Relaxed structures from a DFT study of these cases:
- an O vacancy with added NH near the interface of amorphous HfO2 on amorphous In2O3
- an O vacancy near the interface of amorphous HfO2 on amorphous In2O3

They can include metastable forms and reference structures, such as a clean host or a free molecule. Learned potentials proposed many of the starting structures, and made any amorphous part.

A periodic cell (HHf40In52NO157), relaxed in HSE06:
251
Lattice="11 0 0 0 11 0 0 0 26.2338" pbc="T T T"
O 10.869 9.492 0.027
Hf 7.714 8.11 0.249
O 9.518 7.163 0.305
O 5.779 9.452 0.303
O 10.994 4.535 0.403
Hf 5.57 5.501 0.359
O 3.87 6.446 0.531
In 9.826 0.227 0.647
O 1.038 0.85 0.576
In 1.79 5.67 0.578
O 7.731 0.842 0.746
O 2.712 3.665 0.997
O 2.731 9.708 1.103
In 5.725 0.342 1.41
In 0.756 2.896 1.427
In 4.212 8.303 1.374
O 3.781 1.282 1.616
O 6.514 7.112 1.629
O 8.638 9.325 1.702
O 9.895 1.957 1.926
In 10.725 8.315 1.91
In 7.939 2.856 2.047
O 5.58 4.606 2.131
O 1.504 7.218 2.067
In 2.1 0.162 2.456
O 6.118 2.018 2.638
In 4.203 3.075 2.706
O 1.004 4.739 2.9
O 8.305 4.728 2.959
O 0.218 10.147 3.069
O 1.349 1.953 3.299
O 5.641 10.225 3.27
In 6.596 5.906 3.438
O 4.189 7.603 3.359
In 7.473 9.228 3.37
In 10.163 5.323 3.622
In 2.356 6.46 3.785
O 10.075 7.428 3.756
In 10.278 1.473 3.956
O 8.246 2.052 4.127
O 3.492 4.525 4.167
O 7.21 7.57 4.461
O 2.66 10.586 4.521
In 6.34 0.984 4.585
O 4.36 2.035 4.66
In 1.587 3.615 4.657
O 10.447 3.437 4.807
In 4.205 9.082 4.85
In 0.783 9.592 5.033
O 7.893 10.474 4.957
O 2.228 8.055 5.286
O 6.424 5.017 5.411
In 8.303 3.58 5.58
O 1.29 5.593 5.565
In 8.977 7.511 5.639
O 10.7 0.471 5.697
O 9.227 5.483 5.666
In 4.796 3.748 5.815
In 3.202 0.894 6.141
O 6.684 2.399 6.248
O 5.071 10.714 6.175
O 1.82 2.545 6.423
O 10.356 8.902 6.457
O 4.63 7.949 6.622
In 8.991 10.545 6.675
In 10.773 4.942 6.992
In 2.617 6.744 6.981
In 6.017 6.365 7.139
O 4.179 5.24 7.211
O 7.598 7.862 7.167
In 0.335 1.586 7.536
O 4.205 2.377 7.465
O 9.643 3.125 7.452
O 1.887 10.92 7.632
In 5.989 1.386 7.896
In 5.705 9.363 7.874
O 1.564 5.02 8.134
O 7.396 10.775 8.066
O 10.07 6.429 8.294
O 10.124 0.11 8.394
O 1.668 7.697 8.544
In 2.965 3.625 8.556
O 7.274 5.154 8.602
In 0.399 9.307 8.592
O 4.703 10.974 9.017
In 8.278 7.176 9.063
O 5.944 7.683 9.09
O 1.51 2.177 9.368
In 8.713 3.519 9.359
In 2.67 0.367 9.621
O 6.609 2.382 9.621
In 0.684 6.078 9.69
O 9.58 8.867 9.674
O 10.452 4.38 10.021
In 8.622 10.806 9.994
O 4.052 4.234 10.161
In 6.041 4.478 10.175
O 1.393 9.972 10.438
O 9.32 1.817 10.62
O 6.693 10.018 10.817
In 5.594 0.813 10.88
In 0.365 2.897 11.097
In 5.69 8.009 11.143
O 7.936 7.307 11.151
O 3.624 1.15 11.342
O 7.828 4.256 11.307
O 3.586 7.448 11.294
O 0.472 7.159 11.427
O 1.682 4.738 11.543
O 5.743 5.908 11.709
In 9.699 8.273 11.784
In 2 8.606 11.884
In 3.664 5.422 11.954
O 9.059 10.29 12.051
In 8.294 2.585 12.431
O 6.761 1.176 12.502
O 0.97 1.6 12.724
In 7.67 5.875 12.713
O 10.245 3.685 12.877
In 0.227 5.513 12.923
In 3.047 2.235 13.045
O 4.453 3.701 13.107
O 5.841 8.705 13.153
In 7.223 10.26 13.222
O 0.19 9.039 13.272
In 10.521 10.994 13.322
O 9.498 6.793 13.369
O 3.101 9.112 13.569
O 9.296 1.569 14.009
O 7.213 3.486 14.158
O 1.618 3.92 14.225
O 3.972 6.074 14.155
O 6.723 6.018 14.549
O 3.646 1.039 14.62
Hf 0.142 2.658 14.599
O 0.77 6.428 14.719
Hf 4.541 8.1 14.659
O 8.73 9.308 14.664
Hf 5.407 4.343 14.788
In 2.281 10.428 14.929
O 0.531 0.547 15.124
Hf 10.419 8.024 15.093
O 6.914 0.391 15.154
Hf 2.426 5.508 15.514
Hf 7.969 2.235 15.605
O 9.701 3.639 15.656
O 1.16 8.82 15.715
O 6.198 8.402 15.81
O 3.608 3.877 15.939
N 3.973 9.747 16.07
Hf 4.959 0.72 16.168
O 9.229 6.531 16.248
O 5.932 2.662 16.253
O 3.302 7.191 16.32
Hf 7.162 6.835 16.43
Hf 8.078 10.087 16.476
O 9.149 0.839 16.588
O 0.904 2.449 16.602
O 5.717 5.376 16.69
H 4.456 9.421 16.902
O 10.022 9.359 16.891
Hf 9.408 4.748 17.289
Hf 0.09 0.777 17.4
O 1.727 5.062 17.366
Hf 2.182 8.473 17.389
O 8.05 3.255 17.469
O 6.24 10.721 17.475
O 3.676 1.195 17.636
Hf 2.579 3.14 17.646
O 7.823 8.381 17.76
O 1.498 10.406 17.874
Hf 6.25 4.014 17.995
O 0.589 7.457 18.147
O 7.655 5.628 18.248
O 4.41 3.472 18.559
O 10.607 4.437 18.796
Hf 9.87 8.621 18.805
O 8.479 10.386 18.819
O 1.506 1.676 18.946
O 10.094 1.538 19.052
O 3.181 9.049 19.141
Hf 6.577 9.679 19.124
Hf 2.925 0.152 19.351
Hf 1.192 5.814 19.385
O 5.838 7.846 19.376
O 2.138 3.894 19.637
O 3.111 6.318 19.556
O 9.031 7.202 19.926
O 4.964 10.694 19.931
Hf 0.247 2.912 20.135
O 6.145 4.458 20.09
Hf 7.137 6.396 20.233
O 10.483 9.876 20.255
Hf 8.954 0.575 20.445
Hf 4.104 3.644 20.53
Hf 4.014 7.698 20.496
O 7.216 1.778 20.623
O 0.493 7.397 20.667
O 3.679 1.682 20.783
O 7.199 10.221 21.066
O 0.284 4.883 21.186
O 1.932 10.73 21.203
O 8.43 5.117 21.298
O 9.606 2.442 21.353
Hf 5.637 0.751 21.547
O 5.46 6.666 21.496
Hf 0.834 9.082 21.735
Hf 7.439 3.48 21.846
Hf 9.9 6.512 21.854
O 1.107 2.448 21.992
O 3.204 4.694 21.977
O 7.793 7.557 22.035
O 2.774 8.073 22.038
O 5.378 2.831 22.152
O 9.333 0.086 22.392
O 10.004 8.491 22.656
O 4.264 10.922 22.747
Hf 2.489 1.053 22.81
Hf 8.043 9.531 22.902
Hf 1.329 4.423 23.011
O 6.44 4.785 23.186
O 0.68 6.438 23.183
Hf 10.241 1.751 23.291
Hf 6.43 6.808 23.384
O 6.786 0.3 23.531
O 8.216 2.753 23.519
Hf 4.427 4.387 23.632
O 6.142 8.835 23.642
O 0.836 0.569 23.823
O 3.007 2.804 23.82
O 1.132 9.011 23.834
O 9.274 6.232 23.935
O 10.774 3.614 23.999
O 4.524 6.433 23.956
Hf 2.591 7.297 24.005
O 2.499 5.204 24.498
Hf 5.015 10.293 24.558
Hf 10.46 7.846 24.708
O 8.564 8.973 24.813
O 3.149 0.441 24.88
O 3.489 8.917 24.922
O 9.374 1.092 25.028
Hf 7.448 1.735 25.11
In 9.426 4.673 25.314
O 6.867 6.556 25.407
O 4.988 3.889 25.524
Hf 1.753 10.124 25.535
O 5.495 1.111 25.604
O 1.252 7.312 25.604
In 3.564 2.244 25.89
O 7.875 3.549 26.188

A periodic cell (Hf40In52O158), relaxed in r2SCAN:
250
Lattice="11 0 0 0 11 0 0 0 26.2338" pbc="T T T"
O 10.902 9.49 0
Hf 7.723 8.148 0.243
O 5.913 9.457 0.155
Hf 5.555 5.516 0.345
O 9.553 7.155 0.292
O 0.081 4.563 0.396
In 9.865 0.247 0.628
O 1.1 0.81 0.558
O 3.901 6.521 0.555
O 7.763 0.862 0.705
In 1.841 5.735 0.686
O 2.779 3.689 0.979
O 2.86 9.654 1.097
In 5.774 0.319 1.357
In 0.824 2.903 1.423
O 3.822 1.258 1.56
O 6.487 7.187 1.64
In 4.427 8.332 1.569
O 8.671 9.334 1.675
O 9.935 2.002 1.866
In 10.72 8.339 1.952
In 7.95 2.88 2.055
O 5.606 4.575 2.082
O 1.527 7.295 2.139
In 2.171 0.126 2.454
O 6.14 1.962 2.633
In 4.221 3.035 2.705
O 1.054 4.768 2.885
O 8.278 4.78 2.927
O 5.536 9.94 3.013
O 0.21 10.205 3.053
O 1.417 1.941 3.272
In 7.475 9.149 3.348
In 6.488 5.909 3.473
O 4.295 7.375 3.478
In 10.163 5.324 3.611
In 2.369 6.421 3.842
O 10.046 7.45 3.772
In 10.312 1.416 3.896
O 8.277 2.029 4.088
O 3.53 4.456 4.182
O 7.17 7.546 4.524
O 2.699 10.514 4.474
In 6.375 0.969 4.591
O 4.393 1.944 4.64
O 10.467 3.411 4.734
In 1.605 3.579 4.667
In 4.232 8.976 4.888
O 7.87 10.449 4.902
In 0.8 9.571 5.041
O 2.24 8.028 5.335
O 6.443 4.95 5.411
In 8.339 3.547 5.57
O 1.319 5.553 5.59
O 10.717 0.452 5.681
O 9.252 5.464 5.672
In 8.963 7.493 5.681
In 4.814 3.665 5.826
In 3.233 0.81 6.123
O 5.121 10.608 6.123
O 6.726 2.352 6.254
O 1.872 2.514 6.441
O 10.368 8.874 6.489
In 8.996 10.539 6.646
O 4.619 7.836 6.677
In 10.796 4.921 7.011
In 2.652 6.7 7.046
In 6.035 6.27 7.137
O 7.563 7.843 7.224
O 4.198 5.125 7.268
O 9.673 3.08 7.418
In 0.359 1.543 7.527
O 4.24 2.262 7.471
O 1.9 10.829 7.59
In 6.039 1.319 7.903
In 5.746 9.267 7.871
O 7.432 10.711 8.094
O 1.585 4.99 8.166
O 10.12 6.468 8.284
O 10.154 0.059 8.396
In 2.99 3.559 8.515
O 7.313 5.117 8.603
In 0.38 9.209 8.562
O 1.772 7.664 8.693
O 4.751 10.884 9.022
In 8.294 7.112 9.097
O 5.894 7.594 9.167
In 8.716 3.46 9.313
O 1.549 2.113 9.377
In 2.695 0.269 9.565
O 6.652 2.353 9.635
In 0.689 6.04 9.728
O 9.567 8.804 9.722
O 10.437 4.356 10.002
In 8.675 10.78 9.97
O 4.062 4.13 10.193
In 6.059 4.463 10.178
O 1.329 9.965 10.45
O 9.377 1.79 10.627
In 5.632 0.789 10.863
O 6.733 9.993 10.928
In 0.398 2.869 11.061
O 7.905 7.227 11.221
In 5.81 7.983 11.19
O 7.839 4.264 11.32
O 3.64 0.937 11.359
O 1.651 4.733 11.527
O 0.44 7.133 11.491
O 5.71 5.838 11.796
In 9.64 8.246 11.829
In 1.914 8.625 11.888
In 3.641 5.25 11.967
O 3.684 7.47 11.963
O 9.077 10.312 12.052
In 8.323 2.579 12.369
O 6.712 1.26 12.565
O 1.004 1.597 12.771
O 10.25 3.662 12.865
In 7.614 5.782 12.855
In 3.127 2.023 13.019
In 0.2 5.511 12.962
O 4.474 3.533 13.151
O 5.917 8.716 13.238
In 7.25 10.33 13.223
In 10.541 0.014 13.296
O 0.128 9.017 13.327
O 9.426 6.761 13.453
O 2.955 9.223 13.61
O 9.262 1.597 14.001
O 3.846 5.842 14.117
Hf 4.343 7.887 14.146
O 7.253 3.794 14.23
O 1.539 4.025 14.256
Hf 0.142 2.683 14.583
O 6.394 6.377 14.619
O 3.641 0.99 14.738
O 8.694 9.373 14.681
Hf 5.285 4.329 14.832
O 0.701 6.457 14.803
In 2.209 10.486 15.014
Hf 10.356 8.035 15.118
O 6.977 0.448 15.186
O 0.473 0.593 15.164
Hf 2.342 5.496 15.543
O 4.859 9.503 15.543
Hf 7.973 2.313 15.554
O 9.718 3.677 15.645
O 1.1 8.877 15.773
O 3.565 3.851 15.962
O 3.301 7.305 16.075
Hf 5.048 0.656 16.232
O 5.915 2.638 16.208
O 9.105 6.476 16.237
Hf 7.122 6.761 16.476
O 3.792 9.86 16.499
Hf 8.166 10.239 16.506
O 9.244 0.955 16.579
O 0.95 2.53 16.607
O 5.679 5.308 16.746
O 9.851 9.069 16.932
O 7.045 8.581 17.102
Hf 9.41 4.731 17.301
Hf 0.147 0.897 17.422
O 1.787 5.102 17.432
Hf 2.212 8.434 17.366
O 8.069 3.226 17.46
O 6.345 10.95 17.625
O 3.681 1.198 17.681
Hf 2.631 3.122 17.685
O 1.456 10.401 17.825
Hf 6.287 3.976 18.039
O 0.642 7.408 18.13
O 7.669 5.608 18.234
O 4.45 3.456 18.572
O 8.57 10.315 18.703
O 10.624 4.468 18.812
Hf 10.061 8.656 18.934
O 10.079 1.604 19.037
O 1.507 1.667 18.976
Hf 6.631 9.545 19.054
O 5.721 7.745 19.224
O 2.995 9.043 19.194
Hf 2.943 0.125 19.354
Hf 1.224 5.807 19.397
O 8.387 7.83 19.478
O 3.111 6.376 19.563
O 2.177 3.887 19.653
O 4.964 10.449 19.977
O 6.152 4.479 20.113
Hf 0.265 2.933 20.157
Hf 7.082 6.479 20.273
O 10.558 10.002 20.311
Hf 8.954 0.575 20.386
O 7.219 1.781 20.543
Hf 4.16 3.596 20.549
Hf 4.018 7.79 20.471
O 0.14 7.435 20.556
O 3.767 1.619 20.716
O 7.278 10.19 20.985
O 8.546 5.162 21.114
O 0.362 4.896 21.218
O 1.961 10.723 21.24
O 9.595 2.486 21.33
Hf 5.687 0.682 21.516
O 5.488 6.845 21.523
Hf 7.514 3.494 21.752
Hf 0.857 9.091 21.782
O 1.141 2.444 21.977
O 3.276 4.704 21.953
Hf 9.939 6.428 22.025
O 7.919 7.478 22.007
O 2.676 8.004 21.993
O 5.432 2.805 22.145
O 9.334 0.129 22.349
O 10.038 8.504 22.704
O 4.287 10.92 22.719
Hf 2.503 1.027 22.834
Hf 8.098 9.553 22.87
Hf 1.404 4.388 23.038
O 6.506 4.845 23.031
O 0.704 6.433 23.2
Hf 10.249 1.777 23.278
O 6.821 0.3 23.446
Hf 6.511 6.833 23.424
O 8.21 2.783 23.469
O 6.193 8.85 23.532
Hf 4.509 4.39 23.595
O 0.828 0.586 23.802
O 3.034 2.818 23.788
O 1.183 9.031 23.841
O 10.783 3.653 23.976
O 9.272 6.239 23.977
O 4.607 6.428 23.973
Hf 2.644 7.286 24.018
O 2.574 5.21 24.479
Hf 5.07 10.283 24.525
Hf 10.501 7.9 24.762
O 3.563 8.912 24.842
O 8.572 8.983 24.795
O 3.168 0.427 24.86
O 9.387 1.109 24.991
Hf 7.465 1.78 25.085
In 9.464 4.721 25.4
O 6.918 6.538 25.426
O 5.526 1.124 25.538
O 5.062 3.891 25.472
O 1.321 7.341 25.615
Hf 1.841 10.077 25.596
In 3.602 2.249 25.867
O 7.899 3.557 26.167
